Relaxed structures from a DFT study of HCl adsorbed on Si0.5Ge0.5(100)-(2×1), with one Cl on each dimer atom

They can include metastable forms and reference structures, such as a clean host or a free molecule. Learned potentials proposed many of the starting structures, and made any amorphous part.

A slab (Cl9Ge28H17Si28), relaxed in r2SCAN+rVV10 with the first 32 atoms held:
82
Lattice="11.0667 0 0 0 11.0667 0 0 0 28" pbc="T T F"
H 3.596 0.844 5.008
H 9.13 0.837 5.006
H 4.705 1.918 5.013
H 10.255 1.961 5.027
H 0.814 3.579 5.035
H 6.37 3.603 5.013
H 1.926 4.693 5.019
H 7.489 4.716 5.039
H 9.122 6.337 5.039
H 3.593 6.367 5
H 4.722 7.495 5.027
H 10.248 7.492 5.04
H 0.82 9.111 5.042
H 6.348 9.117 5.04
H 1.931 10.231 5.012
H 7.464 10.232 5.009
Ge 2.767 0 5.954
Ge 8.3 0 5.954
Si 0 2.767 5.954
Ge 5.533 2.767 5.954
Ge 2.767 5.533 5.954
Si 8.3 5.533 5.954
Si 0 8.3 5.954
Si 5.533 8.3 5.954
Si 1.383 1.383 7.337
Ge 6.917 1.383 7.337
Si 4.15 4.15 7.337
Ge 9.683 4.15 7.337
Si 1.383 6.917 7.337
Si 6.917 6.917 7.337
Ge 4.15 9.683 7.337
Ge 9.683 9.683 7.337
Si 2.725 2.805 8.668
Si 0.047 5.513 8.697
Ge 5.536 5.533 8.717
Ge 2.753 8.28 8.735
Si 8.258 8.301 8.681
Si 5.546 11.048 8.71
Ge 0.001 0.043 8.756
Ge 8.331 2.743 8.779
Ge 4.114 1.382 9.987
Ge 9.66 6.897 9.986
Si 1.366 4.126 10.12
Si 6.937 4.164 10.061
Si 1.401 9.702 10.058
Si 9.714 1.4 10.215
Ge 4.162 6.922 10.209
Ge 6.903 9.664 10.156
Ge 5.537 2.775 11.368
Si 8.279 5.542 11.374
Ge 11.055 8.321 11.363
Si 2.768 11.056 11.376
Si 0.034 2.765 11.564
Ge 2.727 5.492 11.59
Si 5.536 8.307 11.629
Ge 8.338 11.058 11.611
Si 1.431 1.295 12.824
Si 6.969 6.847 12.846
Si 4.101 9.767 12.847
Ge 6.83 1.409 12.924
Ge 4.216 4.098 12.933
Ge 9.656 4.231 12.86
Ge 1.293 6.964 12.918
Si 9.773 9.625 12.89
Si 5.009 0.446 14.127
Ge 3.265 2.183 14.112
Ge 7.757 3.327 14.117
Si 6.035 5.097 14.122
Si 10.547 6.038 14.149
Ge 8.81 7.782 14.089
Ge 2.245 8.88 14.095
Si 0.476 10.608 14.08
Cl 11.037 0.063 15.994
Cl 5.564 5.621 16.041
Cl 5.498 11.006 16.049
Cl 2.714 2.685 16.14
Cl 11.012 5.541 16.076
Cl 8.26 8.346 16.098
Cl 2.758 8.396 16.137
Cl 8.281 2.877 16.179
H 8.108 0.708 17.48
Cl 8.226 0.029 18.564

A slab (Cl9Ge28H17Si28), relaxed in r2SCAN+rVV10 with the first 32 atoms held:
82
Lattice="11.0667 0 0 0 11.0667 0 0 0 28" pbc="T T F"
H 3.596 0.844 5.008
H 9.13 0.837 5.006
H 4.705 1.918 5.013
H 10.255 1.961 5.027
H 0.814 3.579 5.035
H 6.37 3.603 5.013
H 1.926 4.693 5.019
H 7.489 4.716 5.039
H 9.122 6.337 5.039
H 3.593 6.367 5
H 4.722 7.495 5.027
H 10.248 7.492 5.04
H 0.82 9.111 5.042
H 6.348 9.117 5.04
H 1.931 10.231 5.012
H 7.464 10.232 5.009
Ge 2.767 0 5.954
Ge 8.3 0 5.954
Si 0 2.767 5.954
Ge 5.533 2.767 5.954
Ge 2.767 5.533 5.954
Si 8.3 5.533 5.954
Si 0 8.3 5.954
Si 5.533 8.3 5.954
Si 1.383 1.383 7.337
Ge 6.917 1.383 7.337
Si 4.15 4.15 7.337
Ge 9.683 4.15 7.337
Si 1.383 6.917 7.337
Si 6.917 6.917 7.337
Ge 4.15 9.683 7.337
Ge 9.683 9.683 7.337
Si 2.725 2.804 8.668
Si 0.046 5.514 8.697
Ge 5.537 5.533 8.717
Ge 2.753 8.281 8.735
Si 8.258 8.301 8.681
Si 5.546 11.048 8.71
Ge 0.001 0.044 8.757
Ge 8.331 2.743 8.78
Ge 4.114 1.382 9.986
Ge 9.659 6.898 9.986
Si 1.365 4.125 10.12
Si 6.938 4.164 10.061
Si 1.4 9.702 10.059
Si 9.714 1.4 10.216
Ge 4.164 6.923 10.208
Ge 6.905 9.665 10.157
Ge 5.539 2.772 11.367
Si 8.281 5.54 11.375
Ge 11.052 8.323 11.363
Si 2.769 11.056 11.376
Si 0.034 2.765 11.565
Ge 2.728 5.492 11.586
Si 5.538 8.307 11.63
Ge 8.338 11.06 11.615
Si 1.433 1.295 12.824
Si 6.971 6.847 12.847
Si 4.104 9.768 12.847
Ge 6.833 1.415 12.928
Ge 4.22 4.1 12.928
Ge 9.655 4.228 12.863
Ge 1.294 6.965 12.912
Si 9.774 9.627 12.897
Si 5.013 0.446 14.13
Ge 3.269 2.185 14.106
Ge 7.763 3.324 14.133
Si 6.04 5.093 14.119
Si 10.553 6.035 14.147
Ge 8.815 7.778 14.091
Ge 2.25 8.874 14.091
Si 0.483 10.605 14.082
Cl 11.06 0.065 15.998
Cl 5.558 5.623 16.04
Cl 2.712 2.703 16.138
Cl 11.026 5.545 16.076
Cl 8.257 8.312 16.11
Cl 2.755 8.359 16.128
Cl 5.487 11.001 16.051
Cl 8.275 2.849 16.176
H 2.929 5.187 17.366
Cl 2.79 5.56 18.585

A slab (Cl9Ge28H17Si28), relaxed in r2SCAN+rVV10 with the first 32 atoms held:
82
Lattice="11.0667 0 0 0 11.0667 0 0 0 28" pbc="T T F"
H 3.596 0.844 5.008
H 9.13 0.837 5.006
H 4.705 1.918 5.013
H 10.255 1.961 5.027
H 0.814 3.579 5.035
H 6.37 3.603 5.013
H 1.926 4.693 5.019
H 7.489 4.716 5.039
H 9.122 6.337 5.039
H 3.593 6.367 5
H 4.722 7.495 5.027
H 10.248 7.492 5.04
H 0.82 9.111 5.042
H 6.348 9.117 5.04
H 1.931 10.231 5.012
H 7.464 10.232 5.009
Ge 2.767 0 5.954
Ge 8.3 0 5.954
Si 0 2.767 5.954
Ge 5.533 2.767 5.954
Ge 2.767 5.533 5.954
Si 8.3 5.533 5.954
Si 0 8.3 5.954
Si 5.533 8.3 5.954
Si 1.383 1.383 7.337
Ge 6.917 1.383 7.337
Si 4.15 4.15 7.337
Ge 9.683 4.15 7.337
Si 1.383 6.917 7.337
Si 6.917 6.917 7.337
Ge 4.15 9.683 7.337
Ge 9.683 9.683 7.337
Si 2.724 2.805 8.667
Si 0.047 5.514 8.697
Ge 5.537 5.533 8.716
Ge 2.752 8.28 8.736
Si 8.258 8.301 8.682
Si 5.546 11.048 8.71
Ge 0.002 0.043 8.757
Ge 8.331 2.743 8.779
Ge 4.112 1.382 9.986
Ge 9.659 6.897 9.987
Si 1.366 4.126 10.12
Si 6.936 4.163 10.06
Si 1.4 9.701 10.06
Si 9.715 1.4 10.215
Ge 4.163 6.922 10.208
Ge 6.904 9.664 10.156
Ge 5.535 2.775 11.364
Si 8.28 5.539 11.373
Ge 11.054 8.32 11.366
Si 2.769 11.056 11.376
Si 0.035 2.765 11.565
Ge 2.729 5.491 11.59
Si 5.537 8.307 11.629
Ge 8.336 11.062 11.611
Si 1.435 1.297 12.825
Si 6.967 6.844 12.845
Si 4.104 9.769 12.848
Ge 6.831 1.418 12.921
Ge 4.22 4.098 12.933
Ge 9.653 4.227 12.86
Ge 1.297 6.964 12.918
Si 9.774 9.632 12.894
Si 5.018 0.446 14.128
Ge 3.271 2.181 14.114
Ge 7.762 3.322 14.132
Si 6.039 5.092 14.125
Si 10.552 6.031 14.146
Ge 8.817 7.776 14.076
Ge 2.25 8.879 14.094
Si 0.483 10.607 14.079
Cl 11.047 0.064 15.997
Cl 5.554 5.621 16.04
Cl 5.513 11.008 16.047
Cl 2.714 2.683 16.14
Cl 11.005 5.538 16.076
Cl 8.248 8.28 16.115
Cl 2.758 8.397 16.139
Cl 8.272 2.814 16.165
H 8.485 10.427 17.469
Cl 8.32 11.05 18.58
